Relaxed structures from a DFT study of Se on O's site in Ta2O5 (C2/c)

They can include metastable forms and reference structures, such as a clean host or a free molecule. Learned potentials proposed many of the starting structures, and made any amorphous part.

A periodic cell (O49SeTa20, charge +3, atomic moments summing to 0.8 μB), relaxed in r2SCAN:
70
Lattice="6.4114 -7.3006 0.0282 -7.7548 -2.4335 5.341 -5.068 -7.3006 -5.3974" pbc="T T T"
Ta -0.774 -13.411 -4.134
O -5.398 -6.814 -4.065
Ta -3.723 -11.034 -3.995
Ta -3.645 -6.111 -3.988
O -1.793 -14.973 -3.392
O -1.744 -10.053 -3.422
O 2.162 -11.814 -2.891
O -4.268 -9.481 -2.882
O -0.769 -12.42 -2.572
O -7.203 -10.024 -2.616
O -0.8 -7.543 -2.534
O 3.187 -9.262 -2.063
O -3.232 -11.787 -2.037
O -3.319 -6.919 -2.027
Ta -1.457 -10.762 -1.661
O 0.327 -10.13 -1.45
Ta -7.839 -8.502 -1.517
Ta 2.184 -10.712 -1.419
O -6.061 -7.765 -1.424
Ta -1.456 -6.067 -1.414
Ta -4.22 -13.364 -1.285
O -5.988 -12.609 -1.31
Ta -4.277 -8.508 -1.329
O 0.316 -5.382 -1.257
Ta 2.046 -6.214 -1.139
O -2.385 -14.225 -0.701
O -8.823 -11.801 -0.7
O -2.447 -9.4 -0.673
O -2.669 -4.576 -0.711
O 3.958 -6.968 -0.641
Se -5.714 -5.361 -0.421
O -4.898 -14.827 -0.156
O -4.986 -9.969 -0.237
O 1.416 -7.708 -0.15
O 1.452 -2.734 -0.139
O -0.924 -12.045 0.006
O -7.81 -9.409 0.104
O -1.514 -2.237 0.074
O -7.807 -14.318 0.165
O -1.469 -7.018 0.157
O -3.768 -12.391 0.618
O -10.337 -10.063 0.636
O -4.055 -2.872 0.621
O -3.988 -7.63 0.673
O 2.426 -5.264 0.736
Ta -8.454 -10.875 1.187
Ta -2.215 -3.718 1.232
O -6.685 -11.609 1.328
Ta -2.088 -8.495 1.293
Ta -8.552 -6.156 1.268
O -0.413 -4.406 1.301
Ta -4.917 -10.864 1.354
O -0.351 -9.272 1.387
Ta 1.415 -8.597 1.506
O -6.779 -6.905 1.523
Ta -4.975 -6.401 1.838
O -3.105 -10.026 1.997
O -9.524 -7.621 1.992
O -3.196 -5.269 2.029
O -5.601 -9.379 2.495
O 0.785 -7.023 2.537
O -5.631 -4.657 2.538
O -8.496 -5.065 2.743
O -2.114 -7.527 2.859
O -4.61 -2.106 3.351
O -4.617 -7.012 3.592
Ta -2.706 -10.891 3.955
Ta -2.662 -6.024 4.027
O -0.949 -10.199 4.08
Ta -5.613 -3.681 4.117

A periodic cell (O49SeTa20, charge +6), relaxed in r2SCAN:
70
Lattice="6.4114 -7.3006 0.0282 -7.7548 -2.4335 5.341 -5.068 -7.3006 -5.3974" pbc="T T T"
Ta -0.688 -13.445 -4.098
Ta -3.558 -10.929 -3.952
O -5.347 -6.835 -4.039
Ta -3.614 -6.011 -4.019
O -1.803 -14.956 -3.394
O -1.76 -10.061 -3.399
O 2.079 -11.842 -2.874
O -4.341 -9.458 -2.922
O -0.758 -12.441 -2.554
O -7.112 -9.916 -2.634
O -0.763 -7.54 -2.58
O 3.136 -9.25 -2.106
O -3.262 -6.898 -2.096
O -3.274 -11.804 -2.044
Ta -1.386 -10.942 -1.471
Ta -7.789 -8.444 -1.473
Ta -1.407 -6.039 -1.505
O -6.117 -12.646 -1.378
Ta 2.273 -10.752 -1.442
Ta -4.191 -8.42 -1.426
Ta -4.313 -13.331 -1.349
O 0.423 -10.358 -1.265
O -6.017 -7.736 -1.303
O 0.361 -5.373 -1.316
Ta 2.047 -6.213 -0.937
O -2.484 -14.229 -0.754
O -8.889 -11.84 -0.738
O -2.503 -9.385 -0.735
O 3.961 -6.943 -0.662
O -2.63 -4.545 -0.674
O -4.971 -14.832 -0.237
O 1.496 -7.841 -0.16
O 1.431 -2.722 -0.183
O -1.576 -2.122 0.022
O -7.889 -14.362 0.082
O -1.413 -11.862 0.134
O -5.076 -9.605 0.112
O -7.812 -9.447 0.101
O -1.363 -7.016 0.072
O -3.845 -7.473 0.527
O -3.965 -12.456 0.557
O -10.334 -10.04 0.632
O 2.443 -5.256 0.708
O -4.167 -3.101 0.73
Ta -2.015 -8.476 1.15
Ta -8.451 -10.962 1.203
O -6.835 -6.826 1.215
Ta -8.561 -6.024 1.162
Ta -1.901 -3.55 1.196
O -6.699 -11.707 1.3
Ta -4.939 -11.03 1.346
Se -4.728 -4.772 1.252
O -0.262 -4.407 1.321
O -0.333 -9.305 1.376
Ta -5.402 -7.957 1.476
Ta 1.377 -8.497 1.621
O -3.189 -9.956 1.987
O -9.562 -7.572 1.952
O -3.186 -5.038 2.012
O 0.664 -6.973 2.434
O -5.765 -4.483 2.492
O -5.796 -9.501 2.56
O -2.14 -7.497 2.725
O -8.563 -5.045 2.735
O -4.747 -7.227 3.138
O -4.594 -2.109 3.335
Ta -2.677 -10.779 3.827
Ta -2.773 -6.114 3.923
O -0.94 -10.142 4.065
Ta -5.597 -3.582 4.301

A periodic cell (O49SeTa20, charge +5, atomic moments summing to 0.8 μB), relaxed in r2SCAN:
70
Lattice="6.4114 -7.3006 0.0282 -7.7548 -2.4335 5.341 -5.068 -7.3006 -5.3974" pbc="T T T"
Ta -0.687 -13.44 -4.106
Ta -3.612 -10.932 -3.96
O -5.352 -6.834 -4.034
Ta -3.623 -5.992 -3.991
O -1.782 -14.938 -3.391
O -1.779 -10.053 -3.394
O -4.355 -9.463 -2.91
O 2.088 -11.88 -2.769
O -0.744 -12.432 -2.563
O -7.103 -9.905 -2.612
O -0.758 -7.515 -2.599
O -3.281 -11.811 -2.055
O 3.12 -9.261 -2.078
O -3.248 -6.927 -2.088
Ta -1.398 -10.951 -1.482
Ta -7.795 -8.434 -1.465
Ta -1.41 -6.022 -1.485
Ta -4.32 -13.36 -1.392
O -6.123 -12.648 -1.411
Ta -4.192 -8.431 -1.412
Ta 2.251 -10.737 -1.329
O 0.397 -10.329 -1.255
O -6.008 -7.721 -1.278
O 0.355 -5.336 -1.314
Ta 2.033 -6.176 -0.924
O -8.894 -11.847 -0.759
O -2.5 -14.228 -0.749
O -2.508 -9.413 -0.727
O 3.944 -6.957 -0.651
O -2.586 -4.549 -0.672
O -4.99 -14.802 -0.2
O 1.412 -7.755 -0.159
O 1.434 -2.711 -0.185
O -1.444 -2.109 0.031
O -7.88 -14.365 0.06
O -1.395 -11.898 0.116
O -5.089 -9.593 0.144
O -7.827 -9.458 0.084
O -1.347 -7.048 0.055
O -3.805 -7.507 0.513
O -3.979 -12.437 0.557
O -10.351 -10.034 0.607
O 2.45 -5.231 0.716
O -3.959 -2.838 0.652
Ta -8.489 -10.954 1.203
Ta -1.988 -8.503 1.154
O -6.928 -6.938 1.239
Ta -8.599 -6.022 1.158
Se -4.795 -5.109 1.249
Ta -1.968 -3.504 1.192
O -6.719 -11.686 1.295
O -0.302 -4.394 1.309
Ta -4.957 -11.035 1.374
O -0.302 -9.324 1.361
Ta -5.385 -7.931 1.485
Ta 1.446 -8.593 1.551
O -3.185 -9.955 1.987
O -9.58 -7.573 1.961
O -3.205 -5.052 1.975
O 0.714 -7.028 2.447
O -5.754 -4.421 2.431
O -5.781 -9.468 2.574
O -2.121 -7.505 2.712
O -8.573 -5.036 2.724
O -4.717 -7.217 3.166
O -4.574 -2.095 3.347
Ta -2.673 -10.778 3.84
Ta -2.776 -6.108 3.903
O -0.937 -10.125 4.036
Ta -5.595 -3.585 4.248

A periodic cell (O49SeTa20), relaxed in r2SCAN:
70
Lattice="6.4114 -7.3006 0.0282 -7.7548 -2.4335 5.341 -5.068 -7.3006 -5.3974" pbc="T T T"
O 1.036 -14.029 -4.126
Ta -0.752 -13.395 -4.118
Ta -3.615 -5.976 -4.141
Ta -3.623 -11.004 -4.018
O -1.763 -14.936 -3.393
O -1.837 -10.018 -3.367
O 2.155 -11.687 -2.959
O -4.441 -9.612 -2.876
O -0.726 -12.401 -2.561
O -7.206 -10.023 -2.563
O -0.724 -7.487 -2.53
O -3.236 -11.801 -2.053
O 3.154 -9.385 -1.887
Se -3.513 -6.833 -1.836
Ta -7.919 -8.496 -1.48
Ta -4.283 -13.311 -1.362
O -6.059 -12.598 -1.424
Ta -1.408 -10.913 -1.441
O 0.503 -5.241 -1.362
O 0.367 -10.209 -1.311
O -6.14 -7.911 -1.304
Ta 2.205 -6.097 -1.277
Ta -1.258 -5.983 -1.321
Ta 2.124 -10.988 -1.24
Ta -4.501 -8.905 -1.2
O -2.473 -14.235 -0.72
O -8.863 -11.799 -0.73
O -2.528 -9.469 -0.65
O 4.008 -6.941 -0.675
O -2.376 -4.435 -0.7
O -5.023 -14.834 -0.381
O 1.46 -7.566 -0.174
O -4.958 -5.123 -0.129
O 1.454 -2.686 -0.148
O -5.088 -10.248 -0.041
O -7.852 -14.292 0.098
O -1.427 -11.907 0.107
O -7.897 -9.463 0.105
O -1.384 -7.027 0.172
O -1.397 -2.123 0.186
O -10.378 -10.015 0.603
O -3.95 -12.558 0.664
O 2.498 -5.221 0.687
O -3.939 -2.77 0.667
O -4.007 -7.761 0.777
Ta -8.503 -6.098 1.215
Ta -8.567 -10.902 1.253
O -0.347 -9.236 1.316
Ta -2.173 -8.569 1.274
O -6.732 -6.822 1.297
O -0.332 -4.421 1.267
Ta -2.103 -3.655 1.252
O -6.827 -11.721 1.39
Ta 1.412 -8.54 1.395
Ta -4.956 -6.156 1.427
Ta -5.03 -11.179 1.577
O -9.515 -7.619 1.91
O -3.121 -10.126 2.028
O -3.121 -5.215 1.965
O -5.621 -9.519 2.52
O 0.81 -6.978 2.47
O -5.642 -4.629 2.518
O -2.102 -7.566 2.818
O -8.511 -5.14 2.798
O -4.58 -6.944 3.349
O -4.652 -2.076 3.306
Ta -2.757 -6.04 3.929
Ta -2.713 -10.932 3.961
O -0.964 -10.206 4.019
Ta -5.608 -3.648 4.062

A periodic cell (O49SeTa20, charge +2), relaxed in r2SCAN:
70
Lattice="6.4114 -7.3006 0.0282 -7.7548 -2.4335 5.341 -5.068 -7.3006 -5.3974" pbc="T T T"
O 1.038 -14.011 -4.093
Ta -0.752 -13.398 -4.11
Ta -3.598 -10.972 -4.037
O -1.762 -14.95 -3.394
O -1.814 -10.048 -3.385
O 2.173 -11.683 -2.938
O -4.342 -9.483 -2.906
O -0.75 -12.419 -2.537
O -7.19 -10.018 -2.542
O -0.989 -7.505 -2.483
O -3.268 -11.769 -2.047
O 3.151 -9.35 -1.898
Se -3.691 -6.653 -1.615
Ta -7.899 -8.489 -1.46
Ta -4.268 -13.306 -1.372
O -6.057 -12.602 -1.414
Ta -1.415 -10.93 -1.448
Ta 2.184 -10.887 -1.259
O -6.112 -7.917 -1.277
Ta -1.23 -5.952 -1.304
O 0.516 -5.247 -1.338
O 0.38 -10.293 -1.233
Ta -4.497 -8.973 -1.167
Ta 2.207 -6.151 -1.24
O -2.487 -14.231 -0.713
O -8.87 -11.786 -0.716
O -2.544 -9.411 -0.69
O 4.015 -6.925 -0.678
O -2.348 -4.42 -0.713
O -4.661 -5.549 -0.515
O -5.06 -14.824 -0.376
O 1.464 -7.613 -0.18
O 1.459 -2.702 -0.203
O -5.197 -10.329 -0.127
O -7.865 -14.285 0.102
O -1.48 -11.878 0.122
O -7.915 -9.444 0.14
O -1.393 -7.005 0.199
O -1.439 -2.107 0.176
O -10.427 -10.002 0.637
O -3.967 -12.555 0.682
O 2.491 -5.216 0.688
O -3.984 -2.86 0.667
O -4.036 -7.818 0.792
Ta -11.375 -8.371 1.185
Ta -8.526 -6.086 1.225
Ta -8.596 -10.898 1.252
O -0.34 -9.242 1.334
Ta -2.144 -8.553 1.275
O -6.706 -6.74 1.255
O -0.314 -4.375 1.304
Ta -2.082 -3.635 1.266
Ta 1.42 -8.555 1.428
O -6.849 -11.663 1.494
Ta -4.917 -6.216 1.511
Ta -5.027 -11.134 1.558
O -9.52 -7.627 1.945
O -3.121 -5.222 1.94
O -3.137 -10.125 2.01
O -5.605 -4.565 2.403
O -5.627 -9.482 2.501
O 0.806 -6.988 2.47
O -2.124 -7.568 2.829
O -8.513 -5.136 2.81
O -4.609 -6.939 3.313
O -4.633 -2.078 3.319
Ta -2.731 -6.034 3.94
Ta -2.679 -10.908 3.951
O -0.943 -10.194 4.016
Ta -5.595 -3.669 4.024

A periodic cell (O49SeTa20, charge +4), relaxed in r2SCAN:
70
Lattice="6.4114 -7.3006 0.0282 -7.7548 -2.4335 5.341 -5.068 -7.3006 -5.3974" pbc="T T T"
Ta -0.81 -13.394 -4.209
Ta -3.579 -10.934 -3.999
O -5.341 -6.723 -3.931
O -1.739 -14.958 -3.389
O -1.768 -10.068 -3.39
O -4.216 -9.369 -2.889
O 2.208 -12.055 -2.665
O -0.866 -12.386 -2.649
O -7.135 -10.006 -2.543
O -1.06 -7.528 -2.526
O -3.269 -11.746 -2.025
O 3.159 -9.393 -2
Se -5.169 -6.353 -1.785
Ta -1.366 -10.929 -1.474
Ta -7.955 -8.575 -1.465
Ta -4.238 -13.27 -1.352
O -6.024 -12.603 -1.371
Ta -1.235 -5.949 -1.397
O 0.425 -10.3 -1.332
Ta 2.211 -6.152 -1.271
O 0.469 -5.287 -1.308
O -6.083 -7.949 -1.185
Ta 2.241 -10.827 -1.132
Ta -4.275 -8.869 -1.122
O -2.464 -14.258 -0.709
O -8.851 -11.804 -0.694
O -2.43 -9.404 -0.696
O 4.007 -6.961 -0.703
O -2.394 -4.519 -0.687
O -5.027 -14.857 -0.347
O -5.103 -10.252 -0.235
O 1.48 -7.618 -0.2
O -4.858 -5.291 -0.199
O 1.45 -2.722 -0.201
O -7.789 -14.334 0.095
O -1.408 -11.927 0.091
O -1.458 -7.012 0.094
O -1.435 -2.168 0.12
O -7.893 -9.451 0.155
O -10.392 -10.053 0.593
O -3.953 -7.719 0.633
O -3.951 -12.564 0.671
O 2.49 -5.207 0.664
O -3.942 -2.823 0.681
Ta -11.251 -8.434 1.144
Ta -8.518 -10.961 1.242
Ta -8.467 -6.091 1.175
O -0.306 -9.231 1.322
Ta -2.072 -8.506 1.275
O -6.697 -6.813 1.317
Ta -2.037 -3.672 1.29
O -6.764 -11.667 1.445
Ta 1.438 -8.491 1.437
O -0.275 -4.367 1.369
Ta -4.953 -11.052 1.471
Ta -4.915 -6.189 1.559
O -3.122 -10.087 1.965
O -9.557 -7.663 1.961
O -3.093 -5.209 1.998
O -5.612 -4.584 2.44
O -5.621 -9.453 2.455
O 0.816 -6.976 2.487
O -2.072 -7.536 2.822
O -8.495 -5.149 2.769
O -4.621 -2.091 3.329
O -4.567 -6.972 3.354
Ta -2.669 -10.949 3.912
O -0.951 -10.194 4.039
Ta -2.699 -6.025 3.955
Ta -5.615 -3.69 4.057

A periodic cell (O49SeTa20, charge +1, atomic moments summing to 0.7 μB), relaxed in r2SCAN:
70
Lattice="6.4114 -7.3006 0.0282 -7.7548 -2.4335 5.341 -5.068 -7.3006 -5.3974" pbc="T T T"
O 1.031 -14.015 -4.116
Ta -0.758 -13.379 -4.109
Ta -3.619 -10.97 -4.017
O -1.765 -14.928 -3.386
O -1.835 -10.006 -3.366
O 2.143 -11.766 -2.894
O -4.406 -9.557 -2.852
O -0.74 -12.395 -2.542
O -7.194 -10.002 -2.541
O -0.843 -7.466 -2.504
O -3.251 -11.776 -2.048
O 3.145 -9.394 -1.886
Se -3.503 -6.847 -1.837
Ta -7.916 -8.473 -1.465
Ta -4.294 -13.287 -1.372
O -6.074 -12.589 -1.435
Ta -1.422 -10.91 -1.438
O 0.354 -10.215 -1.275
O -6.124 -7.878 -1.284
Ta 2.223 -6.094 -1.261
Ta -1.224 -5.93 -1.29
O 0.523 -5.215 -1.339
Ta 2.109 -10.965 -1.213
Ta -4.544 -8.961 -1.133
O -2.487 -14.218 -0.714
O -8.867 -11.779 -0.707
O -2.564 -9.435 -0.661
O 4.007 -6.931 -0.668
O -2.38 -4.446 -0.695
O -5.054 -14.815 -0.407
O 1.461 -7.564 -0.172
O -4.88 -5.24 -0.22
O 1.453 -2.67 -0.158
O -5.194 -10.332 -0.087
O -7.857 -14.278 0.107
O -1.464 -11.875 0.123
O -7.904 -9.44 0.125
O -1.393 -7.003 0.191
O -1.421 -2.119 0.184
O -10.401 -9.992 0.615
O -3.978 -12.554 0.683
O 2.495 -5.2 0.697
O -3.959 -2.79 0.679
O -4.037 -7.783 0.762
Ta -11.384 -8.382 1.159
Ta -8.524 -6.086 1.221
Ta -8.566 -10.892 1.259
O -0.35 -9.223 1.327
Ta -2.161 -8.548 1.276
O -6.741 -6.792 1.297
O -0.331 -4.384 1.286
Ta -2.108 -3.64 1.278
Ta 1.414 -8.524 1.407
Ta -4.96 -6.163 1.432
O -6.836 -11.693 1.476
Ta -5.019 -11.148 1.603
O -9.529 -7.606 1.927
O -3.147 -10.118 2.019
O -3.124 -5.206 1.968
O -5.628 -9.483 2.513
O 0.804 -6.963 2.466
O -5.629 -4.597 2.482
O -2.122 -7.561 2.823
O -8.516 -5.13 2.807
O -4.587 -6.93 3.342
O -4.643 -2.06 3.32
Ta -2.765 -6.027 3.936
Ta -2.706 -10.926 3.965
O -0.964 -10.196 4.02
Ta -5.607 -3.641 4.049

A periodic cell (O49SeTa20, charge +3, atomic moments summing to 0.8 μB), relaxed in r2SCAN:
70
Lattice="6.4114 -7.3006 0.0282 -7.7548 -2.4335 5.341 -5.068 -7.3006 -5.3974" pbc="T T T"
Ta -0.713 -13.411 -4.093
Ta -3.592 -10.989 -4.055
O -5.323 -6.725 -4.033
O -1.76 -14.952 -3.394
O -1.812 -10.056 -3.39
O -4.346 -9.471 -2.959
O 2.195 -11.847 -2.82
O -0.759 -12.417 -2.53
O -7.182 -10.017 -2.542
O -0.995 -7.491 -2.505
O -3.281 -11.765 -2.052
O 3.147 -9.357 -1.935
Ta -1.423 -10.913 -1.471
Ta -7.907 -8.499 -1.462
Ta -4.26 -13.293 -1.365
O -6.052 -12.615 -1.405
Se -3.744 -6.603 -1.442
Ta -1.205 -5.899 -1.366
O 0.37 -10.277 -1.257
O -6.126 -7.907 -1.295
O 0.538 -5.245 -1.309
Ta 2.181 -10.831 -1.218
Ta -4.537 -8.999 -1.218
Ta 2.224 -6.182 -1.21
O -2.501 -14.236 -0.704
O -8.861 -11.803 -0.711
O -2.576 -9.384 -0.733
O 4.032 -6.935 -0.669
O -2.352 -4.405 -0.711
O -5.072 -14.854 -0.386
O -4.711 -5.5 -0.432
O -5.212 -10.362 -0.188
O 1.471 -7.639 -0.189
O 1.462 -2.724 -0.224
O -7.834 -14.318 0.106
O -1.504 -11.855 0.118
O -7.908 -9.455 0.137
O -1.431 -6.992 0.12
O -1.444 -2.112 0.169
O -10.412 -10.021 0.622
O -3.995 -12.57 0.691
O -4.037 -7.773 0.713
O 2.512 -5.229 0.69
O -3.992 -2.865 0.667
Ta -2.136 -8.54 1.241
Ta -11.328 -8.374 1.157
Ta -8.525 -6.057 1.201
Ta -8.569 -10.912 1.252
O -0.344 -9.223 1.311
O -6.725 -6.747 1.27
O -0.31 -4.388 1.307
Ta -2.072 -3.652 1.274
O -6.822 -11.671 1.508
Ta -5.015 -11.081 1.533
Ta 1.418 -8.541 1.45
Ta -4.951 -6.196 1.583
O -3.135 -10.103 1.983
O -9.523 -7.635 1.958
O -3.127 -5.218 1.954
O -5.622 -4.549 2.405
O -5.616 -9.454 2.488
O 0.801 -6.985 2.475
O -2.128 -7.554 2.792
O -8.516 -5.136 2.803
O -4.605 -6.954 3.325
O -4.635 -2.083 3.314
Ta -2.668 -10.916 3.95
O -0.937 -10.193 4.03
Ta -2.719 -6.045 3.95
Ta -5.594 -3.668 4.049

A periodic cell (O49SeTa20, charge +6), relaxed in r2SCAN:
70
Lattice="6.4114 -7.3006 0.0282 -7.7548 -2.4335 5.341 -5.068 -7.3006 -5.3974" pbc="T T T"
Ta -0.668 -13.435 -4.16
Ta -3.506 -10.871 -4.11
Ta -3.485 -6.118 -4.133
O -5.296 -6.693 -3.994
O -1.753 -14.957 -3.38
O -1.776 -10.052 -3.396
O -4.098 -9.278 -2.921
O -1.843 -7.258 -2.727
O -0.839 -12.508 -2.503
O -3.682 -5.032 -2.478
O -7.302 -10.121 -2.375
O -3.421 -11.583 -1.931
Ta -5.372 -10.068 -1.851
O 3.106 -9.453 -1.932
Ta -1.33 -5.302 -1.858
Ta -1.372 -10.955 -1.595
O 0.425 -10.33 -1.502
Ta -7.933 -8.338 -1.471
O -6.067 -8.242 -1.473
O 0.448 -5.319 -1.412
Ta -4.303 -13.278 -1.285
O -6.049 -12.384 -1.328
Ta 2.205 -6.102 -1.199
Ta 2.113 -11.055 -1.12
Se -2.953 -7.703 -1.122
O -2.414 -14.019 -0.782
O -8.863 -11.784 -0.683
O -2.155 -9.166 -0.629
O 4.014 -6.995 -0.621
O -2.296 -4.234 -0.564
O -1.783 -6.658 -0.428
O 1.428 -2.729 -0.309
O -5.019 -14.78 -0.224
O 1.443 -7.571 -0.193
O -4.794 -5.296 -0.141
O -4.869 -10.113 -0.05
O -7.828 -14.288 0.166
O -1.431 -11.584 0.18
O -7.979 -9.332 0.167
O -10.506 -10.121 0.37
O -1.424 -2.018 0.406
O -3.965 -12.502 0.713
O 2.489 -5.184 0.696
O -3.993 -2.819 0.686
O -3.669 -7.728 0.781
Ta -8.646 -10.865 1.028
O -6.741 -6.776 1.138
Ta -8.447 -5.834 1.079
O -0.298 -9.174 1.348
Ta -2.246 -3.688 1.295
O -6.902 -11.518 1.447
Ta 1.433 -8.43 1.446
Ta -4.966 -6.259 1.457
Ta -5.065 -11.045 1.575
Ta -2.14 -8.778 1.555
O -9.343 -7.565 1.556
O -0.332 -4.027 1.699
O -3.057 -5.254 2.036
O -3.109 -10.264 2.12
O -5.592 -4.671 2.387
O -5.535 -9.401 2.509
O 0.806 -6.905 2.517
O -1.975 -7.574 2.943
O -8.615 -5.532 2.962
O -4.639 -2.044 3.311
O -4.523 -6.951 3.369
O -1.097 -10.327 3.828
Ta -5.717 -3.612 3.896
Ta -2.722 -6.072 3.955
Ta -2.831 -11.119 4.083

A periodic cell (O49SeTa20, charge +5, atomic moments summing to 0.8 μB), relaxed in r2SCAN:
70
Lattice="6.4114 -7.3006 0.0282 -7.7548 -2.4335 5.341 -5.068 -7.3006 -5.3974" pbc="T T T"
Ta -0.799 -13.405 -4.221
Ta -3.572 -10.919 -3.996
O -5.329 -6.711 -3.951
O -1.741 -14.95 -3.398
O -1.727 -10.108 -3.381
O -4.196 -9.358 -2.883
O 2.158 -12.057 -2.655
O -0.704 -12.497 -2.522
O -7.112 -9.989 -2.544
O -1.09 -7.518 -2.543
O -3.219 -11.768 -2.045
O 3.155 -9.389 -2.004
Se -5.132 -6.274 -1.816
Ta -1.357 -10.934 -1.47
Ta -7.948 -8.564 -1.47
Ta -4.24 -13.262 -1.356
O -6.027 -12.6 -1.39
Ta -1.247 -5.948 -1.401
O 0.423 -10.273 -1.327
Ta 2.2 -6.164 -1.262
O 0.463 -5.296 -1.298
O -6.085 -7.846 -1.222
Ta 2.238 -10.784 -1.1
Ta -4.315 -8.916 -1.097
O -2.477 -14.26 -0.702
O -8.848 -11.801 -0.703
O -2.458 -9.424 -0.695
O 4.016 -6.96 -0.687
O -2.44 -4.54 -0.681
O -5.043 -14.86 -0.388
O -5.139 -10.297 -0.263
O -4.99 -5.296 -0.272
O 1.484 -7.63 -0.204
O 1.466 -2.722 -0.207
O -7.795 -14.321 0.106
O -1.425 -11.91 0.109
O -7.873 -9.449 0.146
O -1.463 -7.02 0.083
O -1.445 -2.184 0.108
O -10.387 -10.047 0.568
O -3.977 -7.704 0.573
O -3.968 -12.562 0.666
O 2.52 -5.207 0.697
O -3.954 -2.829 0.693
Ta -11.241 -8.428 1.103
Ta -8.521 -10.955 1.232
Ta -8.472 -6.083 1.172
O -0.314 -9.229 1.327
Ta -2.072 -8.511 1.26
O -6.707 -6.817 1.327
Ta -2.027 -3.673 1.296
O -0.264 -4.363 1.372
O -6.768 -11.652 1.452
Ta -4.957 -11.059 1.491
Ta 1.427 -8.476 1.453
Ta -4.929 -6.198 1.573
O -3.13 -10.087 1.964
O -9.592 -7.647 1.957
O -3.112 -5.209 1.976
O -5.619 -4.576 2.408
O -5.616 -9.445 2.455
O 0.81 -6.961 2.476
O -2.102 -7.536 2.807
O -8.505 -5.153 2.775
O -4.588 -6.97 3.341
O -4.611 -2.085 3.323
Ta -2.653 -10.947 3.909
O -0.941 -10.194 4.04
Ta -2.697 -6.028 3.951
Ta -5.607 -3.697 4.037
